Relaxed structures: Ti2Ir

Films of Ti2Ir with (100) faces were cut to different thicknesses. Each has the bulk's composition, and bare surfaces. The in-plane lattice was held at the bulk's, and all atoms relaxed.

Ti2Ir (I4/mmm), relaxed in r2SCAN (VASP):
{"group": "I4/mmm", "cell": {"a": 3.066, "c": 9.763}, "sites": [["Ir", "2a", 0, 0, 0], ["Ti", "4e", 0, 0, 0.3379]]}

The (100) surface of Ti2Ir (I4/mmm), 4.6 Å film, relaxed in r2SCAN (VASP):
9
Lattice="9.7631 0 0 0 3.0657 0 0 0 16.0424" pbc="T T F"
Ir 4.882 1.533 6.426
Ti 1.6 1.533 6.623
Ti 8.163 1.533 6.623
Ir 0 0 8.021
Ti 3.511 0 8.021
Ti 6.252 0 8.021
Ti 1.6 1.533 9.419
Ti 8.163 1.533 9.419
Ir 4.882 1.533 9.617

The (100) surface of Ti2Ir (I4/mmm), 4.6 Å film, relaxed in PBEsol (VASP):
9
Lattice="9.6278 0 0 0 3.0448 0 0 0 16.0424" pbc="T T F"
Ir 4.814 1.522 6.443
Ti 1.584 1.522 6.621
Ti 8.044 1.522 6.621
Ir 0 0 8.021
Ti 3.439 0 8.021
Ti 6.189 0 8.021
Ti 1.584 1.522 9.421
Ti 8.044 1.522 9.421
Ir 4.814 1.522 9.6

The (100) surface of Ti2Ir (I4/mmm), 6.1 Å film, relaxed in r2SCAN (VASP):
12
Lattice="9.7631 0 0 0 3.0657 0 0 0 17.5637" pbc="T T F"
Ti 1.611 1.533 6.52
Ti 8.152 1.533 6.52
Ir 4.882 1.533 6.702
Ir 0 0 7.819
Ti 3.336 0 7.987
Ti 6.427 0 7.987
Ti 1.546 1.533 9.576
Ti 8.217 1.533 9.576
Ir 4.882 1.533 9.745
Ir 0 0 10.861
Ti 3.27 0 11.044
Ti 6.493 0 11.044

The (100) surface of Ti2Ir (I4/mmm), 6.1 Å film, relaxed in PBEsol (VASP):
12
Lattice="9.6278 0 0 0 3.0448 0 0 0 17.5637" pbc="T T F"
Ti 1.605 1.522 6.519
Ti 8.023 1.522 6.519
Ir 4.814 1.522 6.704
Ir 0 0 7.833
Ti 3.28 0 8
Ti 6.348 0 8
Ti 1.534 1.522 9.564
Ti 8.094 1.522 9.564
Ir 4.814 1.522 9.731
Ir 0 0 10.86
Ti 3.209 0 11.045
Ti 6.419 0 11.045

The (100) surface of Ti2Ir (I4/mmm), 7.6 Å film, relaxed in r2SCAN (VASP):
15
Lattice="9.7631 0 0 0 3.0657 0 0 0 19.0849" pbc="T T F"
Ti 1.581 1.533 6.513
Ti 8.182 1.533 6.513
Ir 4.882 1.533 6.703
Ir 0 0 7.906
Ti 3.302 0 7.986
Ti 6.461 0 7.986
Ti 1.548 1.533 9.542
Ir 4.882 1.533 9.542
Ti 8.215 1.533 9.542
Ti 3.302 0 11.099
Ti 6.461 0 11.099
Ir 0 0 11.179
Ir 4.882 1.533 12.382
Ti 1.581 1.533 12.572
Ti 8.182 1.533 12.572

The (100) surface of Ti2Ir (I4/mmm), 7.6 Å film, relaxed in PBEsol (VASP):
15
Lattice="9.6278 0 0 0 3.0448 0 0 0 19.0849" pbc="T T F"
Ti 1.586 1.522 6.516
Ti 8.042 1.522 6.516
Ir 4.814 1.522 6.705
Ir 0 0 7.913
Ti 3.247 0 7.999
Ti 6.381 0 7.999
Ti 1.517 1.522 9.542
Ir 4.814 1.522 9.542
Ti 8.11 1.522 9.542
Ti 3.247 0 11.086
Ti 6.381 0 11.086
Ir 0 0 11.172
Ir 4.814 1.522 12.38
Ti 1.586 1.522 12.569
Ti 8.042 1.522 12.569
